Relaxed surfaces of MnVO4 (Cmcm)

Miller indices refer to the conventional cell with roughly a = 5.5 Å, b = 8.8 Å, c = 5.9 Å. A slab's termination, or an adsorbate's site, needn't be the most stable one. Unless it was free, the lattice is the bulk crystal's, which may come from another functional.

A (112) slab (6 Mn, 24 O and 6 V atoms), relaxed in r2SCAN+U with the first 12 atoms held:
36
Lattice="5.1193 0 0 -1.0238 11.0743 0 0 0 23.0079" pbc="T T F"
O 3.85 4.892 9.492
O -0.199 7.897 9.528
O 2.621 2.22 9.616
O 0.778 10.596 9.757
V 1.487 7.285 9.912
Mn 2.048 3.976 10.251
Mn 4.096 9.513 10.251
V 2.609 0.666 10.59
O 2.294 8.43 10.745
O 1.475 5.731 10.886
O 4.294 0.054 10.974
O 0.246 3.059 11.01
O 4.014 10.445 5.864
O 3.073 0.865 7.034
V 4.61 0.092 7.221
O 3.61 3.546 7.201
O -0.537 6.257 7.292
Mn 2.128 2.368 7.603
O 0.58 1.325 7.701
Mn 3.917 7.838 7.89
V 4.58 4.639 8.053
O 1.125 3.982 8.386
O 2.201 7.136 8.4
O 3.539 9.673 8.405
O 1.895 0.815 12.102
O 2.972 3.971 12.117
O -0.469 9.353 12.099
V 4.637 3.313 12.45
Mn 0.178 0.114 12.611
O 3.521 6.623 12.803
Mn 1.971 5.583 12.899
O 4.633 1.695 13.21
O 0.488 4.405 13.302
V -0.51 7.858 13.282
O 1.029 7.088 13.466
O 4.183 8.572 14.643

A (112) slab with OH added as an adsorbate (1 H, 6 Mn, 25 O and 6 V atoms, net moment 1 μB), relaxed in r2SCAN+U with the first 12 atoms held:
38
Lattice="5.1193 0 0 -1.0238 11.0743 0 0 0 23.0079" pbc="T T F"
O 4.014 10.445 5.864
O 3.073 0.865 7.035
V 4.61 0.092 7.222
O 3.61 3.546 7.202
O -0.537 6.257 7.293
Mn 2.128 2.368 7.604
O 0.58 1.325 7.702
Mn 3.917 7.838 7.891
V 4.58 4.639 8.054
O 1.125 3.982 8.387
O 2.201 7.136 8.401
O 3.539 9.673 8.406
O 3.687 4.795 9.449
O -0.216 7.941 9.609
O 2.657 2.302 9.714
O 0.707 10.681 9.73
V 1.44 7.321 9.884
Mn 2.056 3.993 10.188
Mn 4.058 9.584 10.299
V 2.556 0.702 10.615
O 1.414 5.718 10.642
O 2.287 8.394 10.748
O 4.201 0.093 10.85
O 0.505 3.259 10.853
O 2.936 4.066 11.883
O 1.755 0.839 12.067
O -0.551 9.393 12.171
V 4.686 3.488 12.262
O 3.585 6.602 12.554
Mn 1.992 5.672 12.718
Mn 0.087 0.156 12.82
O 4.604 2.016 13.018
O 0.491 4.532 13.189
V -0.511 7.833 13.194
O 1.092 7.159 13.276
O 2.988 10.741 14.051
H 3.144 9.84 14.383
O 4.131 8.246 14.654

A (112) slab with OH added as an adsorbate (1 H, 6 Mn, 25 O and 6 V atoms, net moment 1 μB), relaxed in r2SCAN+U with the first 12 atoms held:
38
Lattice="5.1193 0 0 -1.0238 11.0743 0 0 0 23.0079" pbc="T T F"
O 4.014 10.445 5.864
O 3.073 0.865 7.035
V 4.61 0.092 7.222
O 3.61 3.546 7.202
O -0.537 6.257 7.293
Mn 2.128 2.368 7.604
O 0.58 1.325 7.702
Mn 3.917 7.838 7.891
V 4.58 4.639 8.054
O 1.125 3.982 8.387
O 2.201 7.136 8.401
O 3.539 9.673 8.406
O 3.756 4.777 9.496
O -0.133 8.012 9.622
O 2.62 2.198 9.739
O 0.502 10.607 9.804
V 1.552 7.415 9.917
Mn 2.149 4.04 10.299
Mn 4.092 9.62 10.275
V 2.525 0.672 10.589
O 2.541 8.563 10.638
O 1.584 5.914 10.743
O 4.205 0.081 10.78
O 0.572 3.416 11.038
O 1.831 0.901 12.056
O -0.467 9.505 12.077
O 3.194 4.202 12.234
V -0.257 3.605 12.517
O 3.763 6.755 12.608
Mn 0.103 0.254 12.812
Mn 2.202 5.772 12.861
O 4.786 2.062 13.207
V -0.326 7.979 13.193
O 1.277 7.333 13.26
O 0.721 4.661 13.402
O 2.884 10.74 13.869
H 3.121 9.888 14.276
O -0.775 8.469 14.642

A (112) slab with OH added as an adsorbate (1 H, 6 Mn, 25 O and 6 V atoms, net moment 1 μB), relaxed in r2SCAN+U with the first 12 atoms held:
38
Lattice="5.1193 0 0 -1.0238 11.0743 0 0 0 23.0079" pbc="T T F"
O 4.014 10.445 5.864
O 3.073 0.865 7.035
V 4.61 0.092 7.222
O 3.61 3.546 7.202
O -0.537 6.257 7.293
Mn 2.128 2.368 7.604
O 0.58 1.325 7.702
Mn 3.917 7.838 7.891
V 4.58 4.639 8.054
O 1.125 3.982 8.387
O 2.201 7.136 8.401
O 3.539 9.673 8.406
O 3.77 4.802 9.498
O -0.177 7.953 9.628
O 2.684 2.256 9.79
O 0.826 10.726 9.774
V 1.495 7.334 9.916
Mn 2.134 4.05 10.268
Mn 4.113 9.574 10.289
V 2.645 0.741 10.667
O 2.339 8.46 10.733
O 1.556 5.805 10.774
O 4.341 0.139 10.952
O 0.531 3.36 11.018
O 1.778 0.843 12.142
O -0.484 9.456 12.175
O 3.194 4.162 12.25
V -0.289 3.529 12.477
Mn 0.148 0.227 12.711
O 3.712 6.711 12.653
Mn 2.162 5.692 12.867
O 4.624 1.911 13.057
V -0.359 7.905 13.244
O 1.22 7.226 13.312
O 0.709 4.528 13.406
O 4.03 10.912 14.385
H 4.193 9.955 14.635
O 4.342 8.375 14.726

A (112) slab (6 Mn, 24 O and 6 V atoms, net moment 2 μB), relaxed in r2SCAN+U with the first 12 atoms held:
36
Lattice="5.1193 0 0 -1.0238 11.0743 0 0 0 23.0079" pbc="T T F"
O 4.014 10.445 5.864
O 3.073 0.865 7.035
V 4.61 0.092 7.222
O 3.61 3.546 7.202
O -0.537 6.257 7.293
Mn 2.128 2.368 7.604
O 0.58 1.325 7.702
Mn 3.917 7.838 7.891
V 4.58 4.639 8.054
O 1.125 3.982 8.387
O 2.201 7.136 8.401
O 3.539 9.673 8.406
O 3.751 4.779 9.497
O -0.118 8.013 9.6
O 2.629 2.222 9.751
O 0.538 10.62 9.827
V 1.564 7.423 9.919
Mn 4.133 9.61 10.249
Mn 2.14 4.059 10.328
V 2.593 0.689 10.583
O 2.562 8.567 10.634
O 4.27 0.101 10.75
O 1.578 5.938 10.775
O 0.575 3.416 11.093
O -0.449 9.473 12.01
O 2.048 0.905 12.112
O 3.176 4.271 12.263
V -0.294 3.635 12.56
Mn 0.162 0.327 12.695
O 3.689 6.827 12.799
Mn 2.143 5.822 12.929
O 4.704 2.106 13.274
V -0.364 8.079 13.252
O 1.211 7.371 13.367
O 0.681 4.685 13.454
O -0.762 8.833 14.603

A (112) slab with O added as an adsorbate (6 Mn, 25 O and 6 V atoms), relaxed in r2SCAN+U with the first 12 atoms held:
37
Lattice="5.1193 0 0 -1.0238 11.0743 0 0 0 23.0079" pbc="T T F"
O 4.014 10.445 5.864
O 3.073 0.865 7.035
V 4.61 0.092 7.222
O 3.61 3.546 7.202
O -0.537 6.257 7.293
Mn 2.128 2.368 7.604
O 0.58 1.325 7.702
Mn 3.917 7.838 7.891
V 4.58 4.639 8.054
O 1.125 3.982 8.387
O 2.201 7.136 8.401
O 3.539 9.673 8.406
O 3.776 4.803 9.504
O -0.169 7.948 9.622
O 2.686 2.279 9.776
O 0.831 10.738 9.75
V 1.503 7.335 9.922
Mn 2.144 4.064 10.284
Mn 4.122 9.577 10.268
V 2.671 0.75 10.627
O 2.343 8.471 10.726
O 1.58 5.813 10.8
O 4.361 0.163 10.882
O 0.543 3.372 11.069
O 1.844 0.87 12.128
O -0.455 9.499 12.131
O 3.243 4.184 12.31
V -0.259 3.536 12.536
Mn 0.223 0.249 12.632
O 3.709 6.775 12.704
Mn 2.181 5.75 12.914
O 4.689 1.868 13.117
V -0.35 7.987 13.286
O 0.731 4.55 13.438
O 1.218 7.257 13.369
O -0.757 10.953 14.34
O -0.773 8.482 14.735

A (112) slab with O added as an adsorbate (6 Mn, 25 O and 6 V atoms), relaxed in r2SCAN+U with the first 12 atoms held:
37
Lattice="5.1193 0 0 -1.0238 11.0743 0 0 0 23.0079" pbc="T T F"
O 4.014 10.445 5.864
O 3.073 0.865 7.035
V 4.61 0.092 7.222
O 3.61 3.546 7.202
O -0.537 6.257 7.293
Mn 2.128 2.368 7.604
O 0.58 1.325 7.702
Mn 3.917 7.838 7.891
V 4.58 4.639 8.054
O 1.125 3.982 8.387
O 2.201 7.136 8.401
O 3.539 9.673 8.406
O 3.786 4.803 9.512
O -0.154 7.933 9.598
O 2.689 2.317 9.796
O 0.83 10.738 9.788
V 1.514 7.332 9.928
Mn 4.163 9.603 10.21
Mn 2.151 4.063 10.299
V 2.704 0.76 10.658
O 2.353 8.464 10.73
O 4.387 0.162 10.904
O 1.622 5.83 10.865
O 0.569 3.383 11.157
O -0.4 9.429 12.011
O 2.014 0.855 12.174
O 3.326 4.291 12.438
V -0.196 3.512 12.64
Mn 0.238 0.144 12.691
Mn 2.195 5.778 12.967
O 3.647 7.009 13
O 4.806 1.881 13.25
V -0.33 8.19 13.383
O 0.836 4.558 13.518
O 1.111 7.329 13.476
O -0.215 9.954 14.36
O 4.16 8.883 14.929

A (112) slab with O added as an adsorbate (6 Mn, 25 O and 6 V atoms), relaxed in r2SCAN+U with the first 12 atoms held:
37
Lattice="5.1193 0 0 -1.0238 11.0743 0 0 0 23.0079" pbc="T T F"
O 4.014 10.445 5.864
O 3.073 0.865 7.035
V 4.61 0.092 7.222
O 3.61 3.546 7.202
O -0.537 6.257 7.293
Mn 2.128 2.368 7.604
O 0.58 1.325 7.702
Mn 3.917 7.838 7.891
V 4.58 4.639 8.054
O 1.125 3.982 8.387
O 2.201 7.136 8.401
O 3.539 9.673 8.406
O 3.729 4.78 9.481
O -0.147 8.012 9.613
O 2.646 2.14 9.712
V 1.54 7.432 9.912
O 0.535 10.581 9.851
Mn 2.122 4.037 10.263
Mn 4.102 9.592 10.299
V 2.566 0.658 10.601
O 2.536 8.576 10.647
O 1.512 5.941 10.723
O 4.262 0.081 10.882
O 0.542 3.391 10.959
O 1.868 0.933 12.064
O 3.097 4.178 12.119
O -0.513 9.461 12.098
V 4.77 3.574 12.408
O 3.663 6.699 12.534
Mn 0.136 0.255 12.75
Mn 2.104 5.737 12.831
O 4.609 2.017 13.037
V -0.444 7.894 13.228
O 0.622 4.584 13.342
O 1.176 7.26 13.281
O -0.965 10.883 14.319
O 4.185 8.193 14.694

A (112) slab with O added as an adsorbate (6 Mn, 25 O and 6 V atoms, net moment 2 μB), relaxed in r2SCAN+U with the first 12 atoms held:
37
Lattice="5.1193 0 0 -1.0238 11.0743 0 0 0 23.0079" pbc="T T F"
O 4.014 10.445 5.864
O 3.073 0.865 7.035
V 4.61 0.092 7.222
O 3.61 3.546 7.202
O -0.537 6.257 7.293
Mn 2.128 2.368 7.604
O 0.58 1.325 7.702
Mn 3.917 7.838 7.891
V 4.58 4.639 8.054
O 1.125 3.982 8.387
O 2.201 7.136 8.401
O 3.539 9.673 8.406
O 3.683 4.795 9.446
O -0.215 7.935 9.603
O 2.659 2.297 9.719
O 0.744 10.696 9.757
V 1.44 7.32 9.883
Mn 2.043 4.001 10.185
Mn 4.059 9.567 10.304
V 2.584 0.723 10.634
O 1.397 5.715 10.632
O 2.281 8.409 10.736
O 0.491 3.26 10.836
O 4.248 0.117 10.908
O 2.907 4.071 11.872
O 1.765 0.866 12.081
O -0.6 9.39 12.15
V 4.649 3.495 12.236
O 3.54 6.586 12.524
Mn 0.079 0.185 12.744
Mn 1.955 5.669 12.731
O 4.491 1.999 12.933
O 0.459 4.501 13.195
O 1.047 7.152 13.248
V -0.569 7.818 13.202
O 3.935 10.883 14.289
O 4.084 8.134 14.669

A (112) slab with O added as an adsorbate (6 Mn, 25 O and 6 V atoms, net moment 2 μB), relaxed in r2SCAN+U with the first 12 atoms held:
37
Lattice="5.1193 0 0 -1.0238 11.0743 0 0 0 23.0079" pbc="T T F"
O 4.014 10.445 5.864
O 3.073 0.865 7.035
V 4.61 0.092 7.222
O 3.61 3.546 7.202
O -0.537 6.257 7.293
Mn 2.128 2.368 7.604
O 0.58 1.325 7.702
Mn 3.917 7.838 7.891
V 4.58 4.639 8.054
O 1.125 3.982 8.387
O 2.201 7.136 8.401
O 3.539 9.673 8.406
O 3.774 4.804 9.501
O -0.173 7.951 9.623
O 2.696 2.265 9.786
O 0.837 10.737 9.776
V 1.495 7.329 9.917
Mn 2.138 4.054 10.271
Mn 4.109 9.578 10.282
V 2.672 0.747 10.658
O 2.338 8.457 10.73
O 1.559 5.799 10.783
O 4.345 0.143 10.943
O 0.53 3.356 11.036
O -0.466 9.475 12.134
O 1.82 0.875 12.156
O 3.211 4.162 12.276
V -0.285 3.518 12.494
Mn 0.245 0.235 12.739
O 3.687 6.737 12.664
Mn 2.156 5.713 12.888
O 4.639 1.867 13.075
V -0.378 7.939 13.258
O 0.708 4.516 13.416
O 1.192 7.22 13.35
O -0.618 10.828 14.303
O 4.291 8.419 14.71

A (112) slab (6 Mn, 24 O and 6 V atoms), relaxed in r2SCAN+U with the first 12 atoms held:
36
Lattice="5.1193 0 0 -1.0238 11.0743 0 0 0 23.0079" pbc="T T F"
O 4.014 10.445 5.864
O 3.073 0.865 7.035
V 4.61 0.092 7.222
O 3.61 3.546 7.202
O -0.537 6.257 7.293
Mn 2.128 2.368 7.604
O 0.58 1.325 7.702
Mn 3.917 7.838 7.891
V 4.58 4.639 8.054
O 1.125 3.982 8.387
O 2.201 7.136 8.401
O 3.539 9.673 8.406
O 3.687 4.801 9.451
O -0.211 7.928 9.593
O 2.666 2.335 9.712
O 0.726 10.708 9.786
V 1.446 7.324 9.884
Mn 2.053 4.014 10.211
Mn 4.084 9.572 10.268
V 2.634 0.743 10.605
O 1.405 5.734 10.664
O 2.287 8.408 10.741
O 4.29 0.149 10.767
O 0.515 3.259 10.906
O 2.935 4.113 11.903
O 2.002 0.895 12.131
O -0.569 9.373 12.105
V 4.668 3.524 12.303
Mn 0.155 0.259 12.641
O 3.541 6.648 12.666
Mn 1.952 5.731 12.76
O 4.559 2.068 13.1
O 0.459 4.579 13.227
V -0.542 7.913 13.227
O 1.055 7.212 13.334
O 4.145 8.487 14.644

A (112) slab with O2H added as an adsorbate (1 H, 6 Mn, 26 O and 6 V atoms, net moment 1 μB), relaxed in r2SCAN+U with the first 12 atoms held:
39
Lattice="5.1193 0 0 -1.0238 11.0743 0 0 0 23.0079" pbc="T T F"
O 4.014 10.445 5.864
O 3.073 0.865 7.035
V 4.61 0.092 7.222
O 3.61 3.546 7.202
O -0.537 6.257 7.293
Mn 2.128 2.368 7.604
O 0.58 1.325 7.702
Mn 3.917 7.838 7.891
V 4.58 4.639 8.054
O 1.125 3.982 8.387
O 2.201 7.136 8.401
O 3.539 9.673 8.406
O 3.776 4.808 9.501
O -0.172 7.945 9.624
O 2.701 2.284 9.749
O 0.826 10.725 9.776
V 1.496 7.323 9.918
Mn 2.131 4.044 10.266
Mn 4.13 9.571 10.28
V 2.695 0.755 10.618
O 2.338 8.45 10.733
O 1.547 5.786 10.782
O 4.373 0.139 10.928
O 0.515 3.33 11.052
O 1.918 0.932 12.107
O -0.457 9.472 12.168
O 3.194 4.137 12.285
V -0.3 3.49 12.507
Mn 0.25 0.236 12.645
O 3.659 6.72 12.601
Mn 2.124 5.696 12.878
O 4.652 1.846 13.134
V -0.43 7.903 13.267
O 0.687 4.499 13.431
O 1.15 7.189 13.394
O 0.838 0.065 14.466
O 0.913 10.353 14.576
O 4.15 8.318 14.705
H 1.408 10.765 15.309

A (112) slab with O2H added as an adsorbate (1 H, 6 Mn, 26 O and 6 V atoms, net moment 1 μB), relaxed in r2SCAN+U with the first 12 atoms held:
39
Lattice="5.1193 0 0 -1.0238 11.0743 0 0 0 23.0079" pbc="T T F"
O 4.014 10.445 5.864
O 3.073 0.865 7.035
V 4.61 0.092 7.222
O 3.61 3.546 7.202
O -0.537 6.257 7.293
Mn 2.128 2.368 7.604
O 0.58 1.325 7.702
Mn 3.917 7.838 7.891
V 4.58 4.639 8.054
O 1.125 3.982 8.387
O 2.201 7.136 8.401
O 3.539 9.673 8.406
O 3.775 4.804 9.5
O -0.177 7.951 9.627
O 2.695 2.261 9.779
O 0.812 10.718 9.785
V 1.492 7.326 9.914
Mn 2.138 4.039 10.261
Mn 4.114 9.575 10.294
V 2.65 0.738 10.663
O 2.335 8.444 10.738
O 1.551 5.791 10.774
O 4.32 0.106 10.993
O 0.522 3.346 11.024
O 1.804 0.887 12.125
O -0.45 9.442 12.175
O 3.197 4.151 12.26
V -0.286 3.512 12.48
O 3.712 6.71 12.573
Mn 0.193 0.225 12.747
Mn 2.156 5.686 12.855
O 4.634 1.889 13.074
V -0.382 7.888 13.221
O 0.713 4.52 13.402
O 1.195 7.208 13.359
O 0.707 0.009 14.469
O 3.447 10.677 14.46
H 3.575 9.643 14.592
O 4.171 8.33 14.678

A (112) slab with OH added as an adsorbate (1 H, 6 Mn, 25 O and 6 V atoms, net moment 3 μB), relaxed in r2SCAN+U with the first 12 atoms held:
38
Lattice="5.1193 0 0 -1.0238 11.0743 0 0 0 23.0079" pbc="T T F"
O 4.014 10.445 5.864
O 3.073 0.865 7.035
V 4.61 0.092 7.222
O 3.61 3.546 7.202
O -0.537 6.257 7.293
Mn 2.128 2.368 7.604
O 0.58 1.325 7.702
Mn 3.917 7.838 7.891
V 4.58 4.639 8.054
O 1.125 3.982 8.387
O 2.201 7.136 8.401
O 3.539 9.673 8.406
O 3.744 4.782 9.49
O -0.119 8.018 9.624
O 2.633 2.21 9.71
O 0.542 10.611 9.821
V 1.568 7.43 9.929
Mn 4.126 9.634 10.241
Mn 2.133 4.054 10.307
V 2.6 0.694 10.551
O 2.54 8.617 10.597
O 4.29 0.145 10.693
O 1.606 5.943 10.802
O 0.564 3.384 11.034
O 2.076 0.929 12.088
O -0.527 9.547 12.053
O 3.135 4.248 12.163
O 3.721 6.817 12.367
V -0.308 3.68 12.49
Mn 0.164 0.441 12.627
Mn 2.217 5.857 12.861
O 1.266 7.432 13.014
V -0.377 7.996 13.064
O 4.74 2.185 13.283
O 0.652 4.812 13.263
O 2.762 5.701 14.536
O 4.277 8.329 14.554
H 3.118 6.554 14.846

A (112) slab with OH added as an adsorbate (1 H, 6 Mn, 25 O and 6 V atoms, net moment 1 μB), relaxed in r2SCAN+U with the first 12 atoms held:
38
Lattice="5.1193 0 0 -1.0238 11.0743 0 0 0 23.0079" pbc="T T F"
O 4.014 10.445 5.864
O 3.073 0.865 7.035
V 4.61 0.092 7.222
O 3.61 3.546 7.202
O -0.537 6.257 7.293
Mn 2.128 2.368 7.604
O 0.58 1.325 7.702
Mn 3.917 7.838 7.891
V 4.58 4.639 8.054
O 1.125 3.982 8.387
O 2.201 7.136 8.401
O 3.539 9.673 8.406
O 3.783 4.825 9.498
O -0.159 7.941 9.621
O 2.684 2.307 9.772
O 0.766 10.773 9.813
V 1.511 7.33 9.93
Mn 4.129 9.589 10.244
Mn 2.144 4.067 10.293
V 2.668 0.786 10.648
O 2.331 8.502 10.689
O 4.333 0.17 10.833
O 1.619 5.819 10.871
O 0.509 3.339 11.028
O -0.458 9.531 12.116
O 2.02 0.903 12.217
O 3.203 4.169 12.237
O 3.701 6.79 12.439
Mn 0.261 0.323 12.519
V -0.28 3.55 12.491
Mn 2.233 5.759 12.913
V -0.372 7.95 13.136
O 4.772 1.895 13.158
O 1.23 7.285 13.166
O 0.696 4.629 13.302
O 2.79 5.573 14.583
O 4.26 8.31 14.609
H 3.062 6.435 14.936

A (112) slab with O added as an adsorbate (6 Mn, 25 O and 6 V atoms, net moment 4 μB), relaxed in r2SCAN+U with the first 12 atoms held:
37
Lattice="5.1193 0 0 -1.0238 11.0743 0 0 0 23.0079" pbc="T T F"
O 4.014 10.445 5.864
O 3.073 0.865 7.035
V 4.61 0.092 7.222
O 3.61 3.546 7.202
O -0.537 6.257 7.293
Mn 2.128 2.368 7.604
O 0.58 1.325 7.702
Mn 3.917 7.838 7.891
V 4.58 4.639 8.054
O 1.125 3.982 8.387
O 2.201 7.136 8.401
O 3.539 9.673 8.406
O 3.743 4.785 9.49
O -0.111 8.016 9.617
O 2.628 2.208 9.708
O 0.548 10.609 9.814
V 1.572 7.43 9.931
Mn 4.137 9.626 10.242
Mn 2.129 4.062 10.307
V 2.606 0.69 10.546
O 2.551 8.607 10.609
O 4.293 0.135 10.701
O 1.606 5.954 10.824
O 0.554 3.401 11.04
O -0.495 9.532 12.034
O 2.078 0.923 12.082
O 3.134 4.252 12.173
V -0.317 3.67 12.497
O 3.707 6.813 12.466
Mn 0.173 0.416 12.635
Mn 2.207 5.837 12.91
O 1.248 7.391 13.12
V -0.375 8.019 13.116
O 4.719 2.166 13.264
O 0.653 4.784 13.302
O 2.752 5.605 14.512
O 4.3 8.507 14.559

A (112) slab with O added as an adsorbate (6 Mn, 25 O and 6 V atoms, net moment 2 μB), relaxed in r2SCAN+U with the first 12 atoms held:
37
Lattice="5.1193 0 0 -1.0238 11.0743 0 0 0 23.0079" pbc="T T F"
O 4.014 10.445 5.864
O 3.073 0.865 7.035
V 4.61 0.092 7.222
O 3.61 3.546 7.202
O -0.537 6.257 7.293
Mn 2.128 2.368 7.604
O 0.58 1.325 7.702
Mn 3.917 7.838 7.891
V 4.58 4.639 8.054
O 1.125 3.982 8.387
O 2.201 7.136 8.401
O 3.539 9.673 8.406
O 3.784 4.827 9.498
O -0.156 7.94 9.62
O 2.681 2.31 9.775
O 0.763 10.777 9.81
V 1.513 7.329 9.932
Mn 4.13 9.588 10.239
Mn 2.143 4.071 10.293
V 2.662 0.788 10.65
O 2.337 8.498 10.693
O 4.326 0.169 10.838
O 1.62 5.819 10.873
O 0.504 3.344 11.033
O -0.451 9.532 12.098
O 2.011 0.902 12.218
O 3.197 4.163 12.232
Mn 0.253 0.313 12.519
V -0.29 3.543 12.492
O 3.679 6.786 12.516
Mn 2.213 5.754 12.942
O 4.757 1.892 13.151
O 1.209 7.275 13.17
V -0.376 7.976 13.161
O 0.686 4.621 13.326
O 2.741 5.532 14.553
O 4.317 8.447 14.612

A (112) slab with O2H added as an adsorbate (1 H, 6 Mn, 26 O and 6 V atoms, net moment 1 μB), relaxed in r2SCAN+U with the first 12 atoms held:
39
Lattice="5.1193 0 0 -1.0238 11.0743 0 0 0 23.0079" pbc="T T F"
O 4.014 10.445 5.864
O 3.073 0.865 7.035
V 4.61 0.092 7.222
O 3.61 3.546 7.202
O -0.537 6.257 7.293
Mn 2.128 2.368 7.604
O 0.58 1.325 7.702
Mn 3.917 7.838 7.891
V 4.58 4.639 8.054
O 1.125 3.982 8.387
O 2.201 7.136 8.401
O 3.539 9.673 8.406
O 3.78 4.817 9.504
O -0.164 7.945 9.615
O 2.692 2.312 9.787
O 0.772 10.784 9.817
V 1.509 7.334 9.925
Mn 4.129 9.577 10.242
Mn 2.145 4.083 10.292
V 2.676 0.789 10.658
O 2.346 8.477 10.729
O 1.583 5.829 10.821
O 4.336 0.153 10.854
O 0.545 3.366 11.075
O -0.395 9.515 12.089
O 2.026 0.903 12.229
O 3.254 4.182 12.33
Mn 0.28 0.291 12.526
V -0.247 3.528 12.545
O 3.714 6.821 12.697
Mn 2.224 5.731 13.015
O 4.774 1.865 13.168
V -0.359 8.042 13.252
O 0.729 4.563 13.436
O 1.214 7.306 13.486
O 4.279 8.671 14.635
H 1.742 7.268 15.012
O 2.686 5.71 15.215
O 2.203 6.792 15.786

A (112) slab with O2H added as an adsorbate (1 H, 6 Mn, 26 O and 6 V atoms, net moment 3 μB), relaxed in r2SCAN+U with the first 12 atoms held:
39
Lattice="5.1193 0 0 -1.0238 11.0743 0 0 0 23.0079" pbc="T T F"
O 4.014 10.445 5.864
O 3.073 0.865 7.035
V 4.61 0.092 7.222
O 3.61 3.546 7.202
O -0.537 6.257 7.293
Mn 2.128 2.368 7.604
O 0.58 1.325 7.702
Mn 3.917 7.838 7.891
V 4.58 4.639 8.054
O 1.125 3.982 8.387
O 2.201 7.136 8.401
O 3.539 9.673 8.406
O 3.755 4.777 9.496
O -0.12 8.01 9.619
O 2.626 2.226 9.738
O 0.538 10.613 9.835
V 1.567 7.41 9.927
Mn 4.123 9.615 10.248
Mn 2.134 4.056 10.319
V 2.596 0.694 10.566
O 2.556 8.581 10.617
O 4.28 0.127 10.707
O 1.598 5.914 10.763
O 0.566 3.39 11.074
O 2.078 0.912 12.105
O -0.517 9.52 12.056
O 3.165 4.24 12.257
V -0.289 3.648 12.542
Mn 0.162 0.403 12.638
O 3.739 6.786 12.555
Mn 2.22 5.8 12.967
O 1.237 7.411 13.104
V -0.366 8.018 13.138
O 4.733 2.137 13.303
O 0.673 4.743 13.378
O 4.326 8.432 14.641
O 2.605 5.654 14.921
O 3.816 5.915 15.428
H 3.898 6.909 15.411

A (112) slab with O2H added as an adsorbate (1 H, 6 Mn, 26 O and 6 V atoms, net moment 1 μB), relaxed in r2SCAN+U with the first 12 atoms held:
39
Lattice="5.1193 0 0 -1.0238 11.0743 0 0 0 23.0079" pbc="T T F"
O 4.014 10.445 5.864
O 3.073 0.865 7.035
V 4.61 0.092 7.222
O 3.61 3.546 7.202
O -0.537 6.257 7.293
Mn 2.128 2.368 7.604
O 0.58 1.325 7.702
Mn 3.917 7.838 7.891
V 4.58 4.639 8.054
O 1.125 3.982 8.387
O 2.201 7.136 8.401
O 3.539 9.673 8.406
O 3.785 4.816 9.503
O -0.162 7.946 9.62
O 2.684 2.307 9.78
O 0.761 10.776 9.822
V 1.51 7.331 9.929
Mn 4.122 9.581 10.247
Mn 2.144 4.075 10.288
V 2.666 0.787 10.655
O 2.344 8.488 10.706
O 4.33 0.165 10.841
O 1.604 5.816 10.828
O 0.524 3.355 11.054
O -0.456 9.529 12.122
O 2.02 0.903 12.227
O 3.222 4.174 12.297
Mn 0.263 0.316 12.518
V -0.264 3.542 12.521
O 3.718 6.779 12.586
Mn 2.229 5.735 12.974
O 4.769 1.886 13.168
O 1.211 7.301 13.204
V -0.359 7.984 13.189
O 0.706 4.598 13.379
O 4.32 8.39 14.685
O 2.624 5.539 14.899
O 3.85 5.809 15.384
H 3.887 6.798 15.448

A (112) slab (6 Mn, 24 O and 6 V atoms), relaxed in r2SCAN+U with the first 12 atoms held:
36
Lattice="5.1193 0 0 -1.0238 11.0743 0 0 0 23.0079" pbc="T T F"
O 4.014 10.445 5.864
O 3.073 0.865 7.035
V 4.61 0.092 7.222
O 3.61 3.546 7.202
O -0.537 6.257 7.293
Mn 2.128 2.368 7.604
O 0.58 1.325 7.702
Mn 3.917 7.838 7.891
V 4.58 4.639 8.054
O 1.125 3.982 8.387
O 2.201 7.136 8.401
O 3.539 9.673 8.406
O 3.782 4.81 9.505
O -0.165 7.944 9.613
O 2.685 2.308 9.789
O 0.768 10.777 9.818
V 1.505 7.336 9.922
Mn 2.146 4.074 10.293
Mn 4.125 9.579 10.25
V 2.667 0.784 10.663
O 2.345 8.474 10.724
O 1.585 5.821 10.814
O 4.329 0.156 10.861
O 0.543 3.375 11.088
O -0.419 9.516 12.096
O 2.011 0.897 12.23
O 3.25 4.2 12.339
Mn 0.262 0.285 12.54
V -0.252 3.539 12.558
O 3.694 6.817 12.76
Mn 2.176 5.768 12.931
O 4.762 1.876 13.171
V -0.347 8.037 13.281
O 1.205 7.279 13.403
O 0.733 4.564 13.456
O -0.758 8.686 14.675
